Relaxed structures from a DFT study of Co at the (10-11)[1-210] symmetric tilt grain boundary in hcp Ru

They can include metastable forms and reference structures, such as a clean host or a free molecule. Learned potentials proposed many of the starting structures, and made any amorphous part.

A periodic cell (CoRu139, net moment 1.4 μB), relaxed in r2SCAN with the first 20 atoms held:
140
Lattice="6.7603 -4.8633 0 6.7603 4.8633 0 0 0 28.8611" pbc="T T T"
Ru 6.084 -2.667 0
Ru 8.788 -2.667 0
Ru 2.028 -0.428 0
Ru 4.732 -0.428 0
Ru 7.436 -0.428 0
Ru 10.14 -0.428 0
Ru 12.844 -0.428 0
Ru 4.732 2.196 0
Ru 7.436 2.196 0
Ru 10.14 2.196 0
Ru 7.436 -4.095 1.885
Ru 3.38 0.768 1.885
Ru 6.084 0.768 1.885
Ru 8.788 0.768 1.885
Ru 11.492 0.768 1.885
Ru 7.436 -4.095 26.977
Ru 3.38 0.768 26.977
Ru 6.084 0.768 26.977
Ru 8.788 0.768 26.977
Ru 11.492 0.768 26.977
Ru 4.73 -1.518 2.28
Ru 7.434 -1.518 2.28
Ru 10.138 -1.518 2.28
Ru 6.082 3.345 2.28
Ru 8.787 3.345 2.28
Ru 6.083 -3.008 3.979
Ru 8.787 -3.008 3.979
Ru 4.731 1.855 3.979
Ru 7.435 1.855 3.98
Ru 10.14 1.855 3.979
Ru 0.675 -0.391 4.301
Ru 3.378 -0.391 4.301
Ru 6.083 -0.391 4.301
Ru 8.787 -0.391 4.301
Ru 11.491 -0.391 4.301
Ru 4.73 -1.879 6.023
Ru 7.435 -1.879 6.023
Ru 10.14 -1.879 6.023
Ru 6.083 2.984 6.022
Ru 8.787 2.984 6.022
Ru 6.081 -4.122 6.369
Ru 2.027 0.742 6.369
Ru 4.73 0.742 6.37
Ru 7.434 0.741 6.37
Ru 10.138 0.741 6.37
Ru 3.378 -0.752 8.078
Ru 6.082 -0.754 8.076
Ru 8.787 -0.754 8.076
Ru 11.491 -0.752 8.078
Ru 7.435 4.112 8.072
Ru 4.73 -2.995 8.422
Ru 7.433 -2.998 8.424
Ru 3.376 1.868 8.422
Ru 6.082 1.868 8.421
Ru 8.785 1.868 8.421
Ru 2.022 0.38 10.144
Ru 4.73 0.378 10.143
Ru 7.433 0.38 10.139
Ru 10.137 0.378 10.143
Ru 12.844 0.38 10.144
Ru 3.37 -1.862 10.472
Ru 6.085 -1.871 10.468
Ru 8.781 -1.871 10.468
Ru 4.735 3.001 10.472
Ru 7.433 2.995 10.462
Ru 4.732 -3.357 12.159
Ru 7.434 -3.354 12.201
Ru 3.375 1.506 12.159
Ru 6.082 1.508 12.161
Ru 8.786 1.508 12.161
Ru 4.726 -0.773 12.547
Ru 10.139 -0.773 12.547
Ru 2.017 -0.774 12.555
Ru 7.432 -0.783 12.557
Ru 6.086 4.09 12.554
Ru 3.374 -2.207 14.431
Ru 6.114 -2.222 14.431
Ru 8.751 -2.222 14.431
Co 0.672 0.394 14.43
Ru 3.356 0.414 14.431
Ru 6.07 0.413 14.431
Ru 8.795 0.412 14.431
Ru 11.508 0.414 14.431
Ru 4.731 2.656 14.431
Ru 7.433 2.656 14.431
Ru 2.017 -0.774 16.307
Ru 4.725 -0.773 16.314
Ru 7.431 -0.783 16.304
Ru 10.138 -0.773 16.314
Ru 6.086 4.09 16.307
Ru 4.732 -3.357 16.702
Ru 7.433 -3.354 16.66
Ru 3.375 1.507 16.702
Ru 6.082 1.508 16.7
Ru 8.785 1.509 16.7
Ru 3.37 -1.861 18.39
Ru 6.085 -1.871 18.394
Ru 8.781 -1.871 18.394
Ru 4.735 3.002 18.39
Ru 7.433 2.995 18.399
Ru 2.021 0.38 18.717
Ru 4.729 0.378 18.718
Ru 7.433 0.379 18.722
Ru 10.136 0.378 18.718
Ru 12.844 0.38 18.717
Ru 4.729 -2.996 20.439
Ru 7.433 -2.999 20.437
Ru 3.376 1.867 20.439
Ru 6.081 1.867 20.441
Ru 8.784 1.867 20.441
Ru 3.378 -0.753 20.783
Ru 6.082 -0.755 20.785
Ru 8.786 -0.755 20.786
Ru 11.49 -0.753 20.783
Ru 7.434 4.112 20.79
Ru 6.081 -4.121 22.493
Ru 2.027 0.742 22.492
Ru 4.73 0.742 22.491
Ru 7.434 0.741 22.491
Ru 10.138 0.742 22.491
Ru 4.731 -1.878 22.838
Ru 7.435 -1.878 22.839
Ru 10.14 -1.878 22.838
Ru 6.083 2.985 22.84
Ru 8.787 2.985 22.84
Ru 0.675 -0.391 24.561
Ru 3.379 -0.391 24.562
Ru 6.083 -0.391 24.561
Ru 8.787 -0.391 24.561
Ru 11.491 -0.391 24.561
Ru 6.083 -3.009 24.883
Ru 8.787 -3.009 24.883
Ru 4.731 1.854 24.882
Ru 7.435 1.855 24.882
Ru 10.139 1.855 24.882
Ru 4.731 -1.519 26.582
Ru 7.435 -1.519 26.581
Ru 10.139 -1.519 26.582
Ru 6.082 3.344 26.582
Ru 8.787 3.344 26.582

A periodic cell (CoRu139, net moment 1.6 μB), relaxed in r2SCAN with the first 20 atoms held:
140
Lattice="6.7603 -4.8633 0 6.7603 4.8633 0 0 0 28.8611" pbc="T T T"
Ru 6.084 -2.667 0
Ru 8.788 -2.667 0
Ru 2.028 -0.428 0
Ru 4.732 -0.428 0
Ru 7.436 -0.428 0
Ru 10.14 -0.428 0
Ru 12.844 -0.428 0
Ru 4.732 2.196 0
Ru 7.436 2.196 0
Ru 10.14 2.196 0
Ru 7.436 -4.095 1.885
Ru 3.38 0.768 1.885
Ru 6.084 0.768 1.885
Ru 8.788 0.768 1.885
Ru 11.492 0.768 1.885
Ru 7.436 -4.095 26.977
Ru 3.38 0.768 26.977
Ru 6.084 0.768 26.977
Ru 8.788 0.768 26.977
Ru 11.492 0.768 26.977
Ru 4.73 -1.518 2.279
Ru 7.434 -1.519 2.279
Ru 10.139 -1.518 2.279
Ru 6.083 3.345 2.279
Ru 8.786 3.345 2.279
Ru 6.083 -3.01 3.977
Ru 8.788 -3.01 3.977
Ru 4.732 1.854 3.978
Ru 7.435 1.853 3.978
Ru 10.139 1.854 3.978
Ru 0.675 -0.394 4.299
Ru 3.379 -0.393 4.299
Ru 6.083 -0.393 4.3
Ru 8.787 -0.393 4.3
Ru 11.491 -0.393 4.299
Ru 4.731 -1.882 6.02
Ru 7.435 -1.885 6.022
Ru 10.139 -1.882 6.02
Ru 6.082 2.982 6.019
Ru 8.788 2.982 6.019
Ru 6.081 -4.123 6.364
Ru 2.026 0.74 6.364
Ru 4.728 0.738 6.368
Ru 7.434 0.735 6.368
Ru 10.139 0.738 6.368
Ru 3.371 -0.752 8.08
Ru 6.081 -0.757 8.073
Ru 8.788 -0.757 8.073
Ru 11.498 -0.752 8.079
Ru 7.434 4.103 8.07
Ru 4.726 -2.998 8.419
Ru 7.433 -3.001 8.416
Ru 3.38 1.865 8.419
Ru 6.082 1.863 8.416
Ru 8.784 1.862 8.416
Ru 2.018 0.374 10.136
Ru 4.73 0.373 10.135
Ru 7.433 0.369 10.139
Ru 10.137 0.373 10.135
Ru 12.848 0.374 10.136
Ru 3.379 -1.876 10.461
Ru 6.096 -1.874 10.461
Ru 8.77 -1.873 10.461
Ru 4.726 2.987 10.461
Ru 7.433 2.992 10.456
Co 7.435 -3.352 12.143
Ru 4.748 -3.354 12.156
Ru 3.359 1.509 12.156
Ru 6.074 1.501 12.155
Ru 8.793 1.502 12.155
Ru 2.012 -0.785 12.543
Ru 4.728 -0.781 12.543
Ru 7.432 -0.79 12.533
Ru 10.136 -0.781 12.543
Ru 6.091 4.079 12.544
Ru 3.375 -2.206 14.425
Ru 6.076 -2.202 14.439
Ru 8.789 -2.202 14.439
Ru 0.672 0.435 14.39
Ru 3.376 0.417 14.422
Ru 6.083 0.414 14.428
Ru 8.781 0.414 14.428
Ru 11.488 0.417 14.422
Ru 4.729 2.657 14.425
Ru 7.432 2.66 14.414
Ru 2.016 -0.766 16.303
Ru 4.728 -0.781 16.306
Ru 7.432 -0.772 16.316
Ru 10.135 -0.78 16.306
Ru 6.086 4.098 16.303
Ru 4.729 -3.357 16.701
Ru 7.433 -3.35 16.694
Ru 3.378 1.507 16.701
Ru 6.081 1.516 16.702
Ru 8.786 1.516 16.701
Ru 3.376 -1.863 18.398
Ru 6.08 -1.864 18.4
Ru 8.785 -1.864 18.4
Ru 4.729 3.001 18.398
Ru 7.433 3.001 18.399
Ru 2.024 0.382 18.721
Ru 4.729 0.382 18.72
Ru 7.433 0.382 18.722
Ru 10.136 0.382 18.72
Ru 12.841 0.382 18.721
Ru 4.728 -2.994 20.442
Ru 7.433 -2.994 20.443
Ru 3.377 1.869 20.442
Ru 6.081 1.87 20.443
Ru 8.785 1.87 20.443
Ru 3.377 -0.751 20.788
Ru 6.082 -0.75 20.79
Ru 8.786 -0.75 20.79
Ru 11.49 -0.751 20.788
Ru 7.434 4.112 20.788
Ru 6.082 -4.119 22.494
Ru 2.026 0.744 22.494
Ru 4.73 0.743 22.494
Ru 7.434 0.744 22.494
Ru 10.138 0.743 22.494
Ru 4.731 -1.877 22.841
Ru 7.435 -1.877 22.841
Ru 10.139 -1.877 22.841
Ru 6.083 2.987 22.841
Ru 8.787 2.987 22.841
Ru 0.675 -0.39 24.563
Ru 3.379 -0.39 24.563
Ru 6.083 -0.39 24.563
Ru 8.787 -0.39 24.563
Ru 11.491 -0.39 24.563
Ru 6.083 -3.007 24.884
Ru 8.787 -3.007 24.884
Ru 4.731 1.856 24.884
Ru 7.435 1.856 24.884
Ru 10.139 1.856 24.884
Ru 4.73 -1.518 26.583
Ru 7.435 -1.518 26.583
Ru 10.139 -1.519 26.583
Ru 6.082 3.345 26.583
Ru 8.787 3.345 26.583

A periodic cell (CoRu139, net moment 1.5 μB), relaxed in r2SCAN with the first 20 atoms held:
140
Lattice="6.7603 -4.8633 0 6.7603 4.8633 0 0 0 28.8611" pbc="T T T"
Ru 6.084 -2.667 0
Ru 8.788 -2.667 0
Ru 2.028 -0.428 0
Ru 4.732 -0.428 0
Ru 7.436 -0.428 0
Ru 10.14 -0.428 0
Ru 12.844 -0.428 0
Ru 4.732 2.196 0
Ru 7.436 2.196 0
Ru 10.14 2.196 0
Ru 7.436 -4.095 1.885
Ru 3.38 0.768 1.885
Ru 6.084 0.768 1.885
Ru 8.788 0.768 1.885
Ru 11.492 0.768 1.885
Ru 7.436 -4.095 26.977
Ru 3.38 0.768 26.977
Ru 6.084 0.768 26.977
Ru 8.788 0.768 26.977
Ru 11.492 0.768 26.977
Ru 4.73 -1.518 2.279
Ru 7.434 -1.517 2.28
Ru 10.139 -1.517 2.279
Ru 6.082 3.346 2.279
Ru 8.786 3.346 2.279
Ru 6.083 -3.007 3.977
Ru 8.788 -3.007 3.977
Ru 4.731 1.856 3.978
Ru 7.435 1.857 3.979
Ru 10.139 1.856 3.978
Ru 0.675 -0.389 4.3
Ru 3.379 -0.39 4.3
Ru 6.082 -0.39 4.299
Ru 8.788 -0.39 4.3
Ru 11.491 -0.39 4.3
Ru 4.731 -1.877 6.024
Ru 7.435 -1.877 6.019
Ru 10.139 -1.877 6.024
Ru 6.082 2.986 6.021
Ru 8.787 2.986 6.021
Ru 6.083 -4.118 6.366
Ru 2.025 0.745 6.366
Ru 4.729 0.743 6.367
Ru 7.434 0.741 6.37
Ru 10.138 0.743 6.367
Ru 3.377 -0.751 8.075
Ru 8.787 -0.75 8.071
Ru 11.492 -0.751 8.075
Ru 6.082 -0.75 8.071
Ru 7.434 4.112 8.071
Ru 4.733 -2.989 8.425
Ru 7.433 -2.996 8.419
Ru 3.373 1.875 8.425
Ru 6.082 1.869 8.417
Ru 8.784 1.869 8.417
Ru 2.023 0.384 10.136
Ru 4.73 0.38 10.139
Ru 10.137 0.38 10.139
Ru 12.843 0.384 10.136
Ru 7.433 0.388 10.154
Ru 3.376 -1.865 10.46
Ru 6.086 -1.86 10.468
Ru 8.78 -1.859 10.469
Ru 4.73 2.998 10.46
Ru 7.433 2.999 10.46
Ru 6.092 1.504 12.146
Ru 8.776 1.504 12.145
Ru 4.728 -3.355 12.155
Ru 7.434 -3.345 12.177
Ru 3.379 1.508 12.155
Ru 2.036 -0.777 12.541
Ru 4.738 -0.785 12.545
Co 7.432 -0.793 12.524
Ru 10.127 -0.785 12.545
Ru 6.068 4.086 12.541
Ru 3.373 -2.213 14.431
Ru 6.088 -2.223 14.438
Ru 8.777 -2.223 14.437
Ru 0.672 0.411 14.43
Ru 3.38 0.406 14.427
Ru 6.108 0.396 14.402
Ru 8.756 0.397 14.403
Ru 11.484 0.406 14.427
Ru 4.733 2.65 14.43
Ru 7.432 2.651 14.429
Ru 2.025 -0.783 16.313
Ru 4.729 -0.776 16.307
Ru 7.432 -0.792 16.309
Ru 10.134 -0.776 16.307
Ru 6.078 4.08 16.313
Ru 4.733 -3.355 16.694
Ru 7.433 -3.362 16.705
Ru 3.373 1.508 16.693
Ru 6.081 1.499 16.687
Ru 8.785 1.499 16.687
Ru 3.377 -1.871 18.397
Ru 6.08 -1.869 18.402
Ru 8.785 -1.869 18.402
Ru 4.728 2.992 18.397
Ru 7.433 2.987 18.394
Ru 2.025 0.374 18.724
Ru 4.728 0.375 18.72
Ru 7.433 0.375 18.718
Ru 10.137 0.376 18.72
Ru 12.84 0.374 18.724
Ru 4.729 -2.999 20.442
Ru 7.433 -2.999 20.443
Ru 3.376 1.864 20.442
Ru 6.08 1.863 20.441
Ru 8.785 1.863 20.441
Ru 3.377 -0.756 20.788
Ru 6.082 -0.756 20.789
Ru 8.786 -0.756 20.789
Ru 11.49 -0.756 20.788
Ru 7.434 4.107 20.787
Ru 6.082 -4.124 22.494
Ru 2.026 0.74 22.494
Ru 4.73 0.74 22.494
Ru 7.434 0.74 22.494
Ru 10.138 0.74 22.494
Ru 4.731 -1.881 22.841
Ru 7.435 -1.88 22.841
Ru 10.139 -1.881 22.841
Ru 6.083 2.983 22.84
Ru 8.787 2.983 22.84
Ru 0.675 -0.392 24.562
Ru 3.379 -0.392 24.563
Ru 6.083 -0.392 24.562
Ru 8.787 -0.392 24.562
Ru 11.491 -0.392 24.563
Ru 6.083 -3.01 24.884
Ru 8.787 -3.01 24.884
Ru 4.731 1.854 24.884
Ru 7.435 1.854 24.883
Ru 10.139 1.854 24.884
Ru 4.73 -1.519 26.582
Ru 7.434 -1.52 26.582
Ru 10.139 -1.519 26.583
Ru 6.082 3.344 26.583
Ru 8.786 3.344 26.583

A periodic cell (CoRu139, net moment 1.7 μB), relaxed in r2SCAN with the first 20 atoms held:
140
Lattice="6.7603 -4.8633 0 6.7603 4.8633 0 0 0 28.8611" pbc="T T T"
Ru 6.084 -2.667 0
Ru 8.788 -2.667 0
Ru 2.028 -0.428 0
Ru 4.732 -0.428 0
Ru 7.436 -0.428 0
Ru 10.14 -0.428 0
Ru 12.844 -0.428 0
Ru 4.732 2.196 0
Ru 7.436 2.196 0
Ru 10.14 2.196 0
Ru 7.436 -4.095 1.885
Ru 3.38 0.768 1.885
Ru 6.084 0.768 1.885
Ru 8.788 0.768 1.885
Ru 11.492 0.768 1.885
Ru 7.436 -4.095 26.977
Ru 3.38 0.768 26.977
Ru 6.084 0.768 26.977
Ru 8.788 0.768 26.977
Ru 11.492 0.768 26.977
Ru 4.731 -1.518 2.278
Ru 7.434 -1.518 2.278
Ru 10.138 -1.518 2.278
Ru 6.082 3.345 2.278
Ru 8.787 3.345 2.278
Ru 6.083 -3.008 3.977
Ru 8.787 -3.009 3.976
Ru 4.731 1.855 3.976
Ru 7.436 1.855 3.976
Ru 10.14 1.855 3.976
Ru 0.674 -0.392 4.298
Ru 3.378 -0.392 4.297
Ru 6.083 -0.391 4.298
Ru 8.787 -0.392 4.297
Ru 11.491 -0.392 4.298
Ru 4.73 -1.88 6.018
Ru 7.435 -1.88 6.018
Ru 10.14 -1.88 6.018
Ru 6.082 2.983 6.019
Ru 8.786 2.983 6.018
Ru 6.082 -4.123 6.365
Ru 2.026 0.74 6.364
Ru 4.73 0.741 6.364
Ru 7.433 0.741 6.364
Ru 10.138 0.74 6.364
Ru 3.379 -0.753 8.068
Ru 6.082 -0.756 8.071
Ru 8.786 -0.753 8.068
Ru 11.489 -0.752 8.068
Ru 7.436 4.111 8.068
Ru 4.728 -2.995 8.414
Ru 7.434 -2.995 8.414
Ru 3.376 1.867 8.416
Ru 6.081 1.863 8.418
Ru 8.787 1.867 8.416
Ru 2.019 0.382 10.142
Ru 4.728 0.377 10.136
Ru 7.435 0.377 10.135
Ru 10.143 0.383 10.142
Ru 12.841 0.376 10.132
Ru 3.371 -1.865 10.457
Ru 6.081 -1.869 10.456
Ru 8.79 -1.866 10.457
Ru 4.729 2.994 10.456
Ru 7.432 2.994 10.456
Ru 4.731 -3.356 12.152
Ru 7.433 -3.356 12.152
Ru 3.379 1.505 12.158
Ru 6.082 1.501 12.156
Ru 8.784 1.505 12.158
Ru 4.738 -0.775 12.542
Ru 7.422 -0.775 12.542
Ru 6.08 4.08 12.541
Ru 2.022 -0.782 12.552
Ru 10.138 -0.782 12.552
Ru 3.384 -2.216 14.431
Co 6.08 -2.202 14.43
Ru 8.777 -2.216 14.431
Ru 0.647 0.428 14.431
Ru 3.376 0.406 14.43
Ru 6.08 0.39 14.43
Ru 8.784 0.406 14.431
Ru 11.513 0.428 14.431
Ru 4.717 2.652 14.431
Ru 7.445 2.652 14.431
Ru 2.022 -0.783 16.309
Ru 4.737 -0.775 16.319
Ru 7.421 -0.776 16.32
Ru 10.137 -0.783 16.309
Ru 6.079 4.08 16.32
Ru 4.73 -3.356 16.709
Ru 7.432 -3.356 16.709
Ru 3.378 1.506 16.703
Ru 6.081 1.502 16.705
Ru 8.784 1.505 16.703
Ru 3.371 -1.865 18.404
Ru 6.081 -1.869 18.405
Ru 8.79 -1.866 18.404
Ru 4.729 2.994 18.405
Ru 7.432 2.994 18.405
Ru 2.019 0.382 18.719
Ru 4.727 0.376 18.725
Ru 7.434 0.376 18.725
Ru 10.142 0.382 18.719
Ru 12.841 0.375 18.729
Ru 4.728 -2.996 20.448
Ru 7.434 -2.996 20.447
Ru 3.375 1.865 20.445
Ru 6.081 1.862 20.443
Ru 8.786 1.865 20.445
Ru 3.378 -0.754 20.793
Ru 6.082 -0.757 20.791
Ru 8.786 -0.754 20.793
Ru 11.488 -0.753 20.794
Ru 7.435 4.11 20.793
Ru 6.082 -4.123 22.496
Ru 2.026 0.741 22.497
Ru 4.73 0.742 22.497
Ru 7.434 0.742 22.496
Ru 10.138 0.741 22.497
Ru 4.73 -1.879 22.844
Ru 7.435 -1.879 22.844
Ru 10.139 -1.88 22.843
Ru 6.083 2.984 22.842
Ru 8.786 2.984 22.843
Ru 0.674 -0.392 24.564
Ru 3.379 -0.391 24.565
Ru 6.083 -0.391 24.564
Ru 8.787 -0.391 24.565
Ru 11.492 -0.392 24.564
Ru 6.083 -3.009 24.885
Ru 8.787 -3.009 24.886
Ru 4.731 1.854 24.886
Ru 7.435 1.855 24.885
Ru 10.139 1.854 24.886
Ru 4.731 -1.519 26.584
Ru 7.434 -1.519 26.584
Ru 10.138 -1.519 26.584
Ru 6.082 3.344 26.584
Ru 8.787 3.344 26.584

A slab (CoRu139, net moment 1.4 μB), relaxed in r2SCAN with the first 20 atoms held:
140
Lattice="6.7603 -4.8633 0 6.7603 4.8633 0 0 0 39.89" pbc="T T F"
Ru 7.432 -4.081 17.035
Ru 3.376 0.782 17.035
Ru 6.08 0.782 17.035
Ru 8.784 0.782 17.035
Ru 11.488 0.782 17.035
Ru 6.08 -2.662 18.92
Ru 8.784 -2.662 18.92
Ru 2.024 -0.418 18.92
Ru 4.728 -0.418 18.92
Ru 7.432 -0.418 18.92
Ru 10.136 -0.418 18.92
Ru 12.84 -0.418 18.92
Ru 4.728 2.201 18.92
Ru 7.432 2.201 18.92
Ru 10.136 2.201 18.92
Ru 7.432 -4.086 20.806
Ru 3.376 0.777 20.806
Ru 6.08 0.777 20.806
Ru 8.784 0.777 20.806
Ru 11.488 0.777 20.806
Ru 2.024 -0.717 6.502
Ru 4.728 -0.717 6.502
Ru 7.432 -0.717 6.502
Ru 10.136 -0.717 6.502
Ru 6.08 4.147 6.502
Ru 4.727 -3.374 6.782
Ru 7.431 -3.374 6.782
Ru 3.375 1.489 6.782
Ru 6.079 1.489 6.782
Ru 8.783 1.489 6.782
Ru 3.375 -1.839 8.439
Ru 6.079 -1.839 8.439
Ru 8.783 -1.839 8.439
Ru 4.727 3.024 8.439
Ru 7.431 3.024 8.439
Ru 2.022 0.398 8.764
Ru 4.726 0.398 8.764
Ru 7.43 0.398 8.764
Ru 10.134 0.398 8.764
Ru 12.838 0.398 8.764
Ru 4.727 -2.984 10.514
Ru 7.431 -2.984 10.514
Ru 3.375 1.88 10.514
Ru 6.079 1.88 10.514
Ru 8.783 1.88 10.514
Ru 3.376 -0.74 10.854
Ru 6.08 -0.74 10.854
Ru 8.784 -0.74 10.854
Ru 11.488 -0.74 10.854
Ru 7.432 4.123 10.854
Ru 6.08 -4.108 12.552
Ru 2.023 0.756 12.552
Ru 4.728 0.756 12.552
Ru 7.432 0.756 12.552
Ru 10.136 0.756 12.552
Ru 4.727 -1.864 12.903
Ru 7.432 -1.864 12.903
Ru 10.136 -1.864 12.903
Ru 6.079 2.999 12.903
Ru 8.784 2.999 12.903
Ru 0.671 -0.38 14.626
Ru 3.376 -0.38 14.626
Ru 6.08 -0.38 14.626
Ru 8.784 -0.38 14.626
Ru 11.488 -0.38 14.626
Ru 6.08 -2.996 14.941
Ru 8.784 -2.996 14.941
Ru 4.728 1.867 14.941
Ru 7.432 1.867 14.941
Ru 10.136 1.867 14.941
Ru 4.727 -1.507 16.642
Ru 7.431 -1.507 16.642
Ru 10.136 -1.507 16.642
Ru 6.079 3.356 16.642
Ru 8.783 3.356 16.642
Ru 4.728 -1.508 21.198
Ru 7.431 -1.508 21.198
Ru 10.136 -1.509 21.198
Ru 6.079 3.354 21.198
Ru 8.784 3.355 21.198
Ru 6.08 -2.998 22.898
Ru 8.784 -2.999 22.897
Ru 4.728 1.864 22.897
Ru 7.432 1.864 22.897
Ru 10.137 1.864 22.897
Ru 0.671 -0.382 23.218
Ru 3.375 -0.382 23.218
Ru 6.08 -0.382 23.218
Ru 8.784 -0.382 23.218
Ru 11.488 -0.382 23.218
Ru 4.727 -1.869 24.938
Ru 7.432 -1.869 24.938
Ru 10.137 -1.869 24.939
Ru 6.08 2.995 24.94
Ru 8.783 2.995 24.939
Ru 6.079 -4.112 25.284
Ru 2.024 0.751 25.283
Ru 4.727 0.752 25.285
Ru 7.431 0.752 25.285
Ru 10.135 0.751 25.283
Ru 3.375 -0.741 26.992
Ru 6.08 -0.741 26.995
Ru 8.784 -0.741 26.992
Ru 11.485 -0.742 26.989
Ru 7.434 4.122 26.99
Ru 4.727 -2.984 27.334
Ru 7.432 -2.984 27.334
Ru 3.373 1.876 27.337
Ru 6.08 1.876 27.337
Ru 8.785 1.876 27.337
Ru 2.02 0.389 29.048
Ru 4.727 0.381 29.039
Ru 7.432 0.381 29.039
Ru 10.139 0.389 29.048
Ru 12.84 0.38 29.032
Ru 3.371 -1.857 29.382
Ru 6.079 -1.861 29.376
Ru 8.787 -1.857 29.382
Ru 4.726 2.998 29.381
Ru 7.431 2.998 29.382
Ru 4.734 -3.352 31.106
Ru 7.423 -3.352 31.106
Ru 3.37 1.522 31.133
Ru 6.078 1.514 31.133
Ru 8.786 1.521 31.133
Ru 6.079 4.138 31.435
Ru 2.022 -0.718 31.461
Ru 4.737 -0.719 31.46
Ru 7.421 -0.719 31.46
Ru 10.137 -0.718 31.46
Co 6.081 -2.241 33.032
Ru 3.398 -2.266 33.109
Ru 8.76 -2.266 33.109
Ru 4.721 2.611 33.111
Ru 7.437 2.611 33.111
Ru 0.628 0.415 33.387
Ru 3.368 0.403 33.388
Ru 6.079 0.405 33.385
Ru 8.79 0.402 33.388
Ru 11.53 0.415 33.387

A slab (CoRu139, net moment 1.8 μB), relaxed in r2SCAN with the first 20 atoms held:
140
Lattice="6.7603 -4.8633 0 6.7603 4.8633 0 0 0 39.89" pbc="T T F"
Ru 7.432 -4.081 17.035
Ru 3.376 0.782 17.035
Ru 6.08 0.782 17.035
Ru 8.784 0.782 17.035
Ru 11.488 0.782 17.035
Ru 6.08 -2.662 18.92
Ru 8.784 -2.662 18.92
Ru 2.024 -0.418 18.92
Ru 4.728 -0.418 18.92
Ru 7.432 -0.418 18.92
Ru 10.136 -0.418 18.92
Ru 12.84 -0.418 18.92
Ru 4.728 2.201 18.92
Ru 7.432 2.201 18.92
Ru 10.136 2.201 18.92
Ru 7.432 -4.086 20.806
Ru 3.376 0.777 20.806
Ru 6.08 0.777 20.806
Ru 8.784 0.777 20.806
Ru 11.488 0.777 20.806
Ru 2.024 -0.717 6.503
Ru 4.728 -0.717 6.503
Ru 7.432 -0.717 6.503
Ru 10.136 -0.717 6.503
Ru 6.08 4.147 6.503
Ru 4.727 -3.374 6.783
Ru 7.431 -3.374 6.783
Ru 3.375 1.489 6.783
Ru 6.079 1.489 6.783
Ru 8.783 1.489 6.783
Ru 3.374 -1.839 8.439
Ru 6.079 -1.839 8.439
Ru 8.783 -1.839 8.439
Ru 4.727 3.024 8.439
Ru 7.431 3.024 8.439
Ru 2.022 0.398 8.764
Ru 4.726 0.398 8.764
Ru 7.43 0.398 8.764
Ru 10.134 0.398 8.764
Ru 12.838 0.398 8.764
Ru 4.727 -2.984 10.515
Ru 7.431 -2.984 10.515
Ru 3.375 1.88 10.515
Ru 6.079 1.88 10.515
Ru 8.783 1.88 10.515
Ru 3.376 -0.74 10.854
Ru 6.08 -0.74 10.854
Ru 8.784 -0.74 10.854
Ru 11.488 -0.74 10.854
Ru 7.432 4.123 10.854
Ru 6.08 -4.108 12.553
Ru 2.023 0.756 12.553
Ru 4.727 0.756 12.553
Ru 7.432 0.756 12.553
Ru 10.136 0.756 12.553
Ru 4.727 -1.864 12.903
Ru 7.431 -1.864 12.903
Ru 10.136 -1.864 12.903
Ru 6.079 2.999 12.903
Ru 8.783 2.999 12.903
Ru 0.671 -0.38 14.626
Ru 3.375 -0.38 14.626
Ru 6.08 -0.38 14.626
Ru 8.784 -0.38 14.626
Ru 11.488 -0.38 14.626
Ru 6.08 -2.996 14.941
Ru 8.784 -2.996 14.941
Ru 4.728 1.867 14.941
Ru 7.432 1.867 14.941
Ru 10.136 1.867 14.941
Ru 4.727 -1.507 16.642
Ru 7.431 -1.507 16.642
Ru 10.136 -1.507 16.642
Ru 6.079 3.356 16.642
Ru 8.783 3.356 16.642
Ru 4.727 -1.509 21.198
Ru 7.432 -1.508 21.198
Ru 10.136 -1.509 21.198
Ru 6.079 3.354 21.197
Ru 8.784 3.354 21.197
Ru 6.08 -2.999 22.896
Ru 8.785 -2.999 22.896
Ru 4.728 1.864 22.897
Ru 7.432 1.864 22.898
Ru 10.137 1.864 22.897
Ru 0.672 -0.381 23.219
Ru 3.376 -0.383 23.218
Ru 6.08 -0.382 23.217
Ru 8.784 -0.382 23.217
Ru 11.488 -0.382 23.218
Ru 4.728 -1.869 24.939
Ru 7.432 -1.868 24.939
Ru 10.136 -1.869 24.939
Ru 6.08 2.994 24.938
Ru 8.784 2.994 24.938
Ru 6.079 -4.113 25.282
Ru 2.024 0.751 25.282
Ru 4.728 0.752 25.284
Ru 7.431 0.752 25.283
Ru 10.135 0.752 25.284
Ru 3.377 -0.742 26.992
Ru 6.079 -0.741 26.991
Ru 8.784 -0.741 26.991
Ru 11.487 -0.742 26.992
Ru 7.432 4.124 26.988
Ru 4.727 -2.986 27.335
Ru 7.432 -2.988 27.337
Ru 3.376 1.877 27.335
Ru 6.08 1.879 27.334
Ru 8.783 1.879 27.334
Ru 2.026 0.387 29.034
Ru 4.73 0.38 29.04
Ru 7.432 0.385 29.041
Ru 10.135 0.38 29.04
Ru 12.838 0.387 29.034
Ru 3.371 -1.857 29.386
Ru 6.082 -1.862 29.381
Ru 8.78 -1.861 29.381
Ru 4.732 3.006 29.386
Ru 7.431 3.004 29.381
Ru 4.733 -3.341 31.122
Ru 7.431 -3.332 31.123
Ru 3.367 1.522 31.122
Ru 6.08 1.518 31.128
Ru 8.781 1.518 31.127
Ru 2.034 -0.722 31.431
Ru 6.068 4.141 31.431
Ru 4.73 -0.718 31.464
Ru 7.431 -0.719 31.459
Ru 10.133 -0.718 31.464
Ru 6.091 -2.261 33.106
Ru 8.772 -2.261 33.106
Ru 3.362 -2.231 33.107
Ru 4.74 2.633 33.106
Ru 7.432 2.605 33.116
Co 0.672 0.318 33.377
Ru 3.366 0.415 33.385
Ru 6.066 0.412 33.387
Ru 8.796 0.411 33.386
Ru 11.498 0.415 33.385
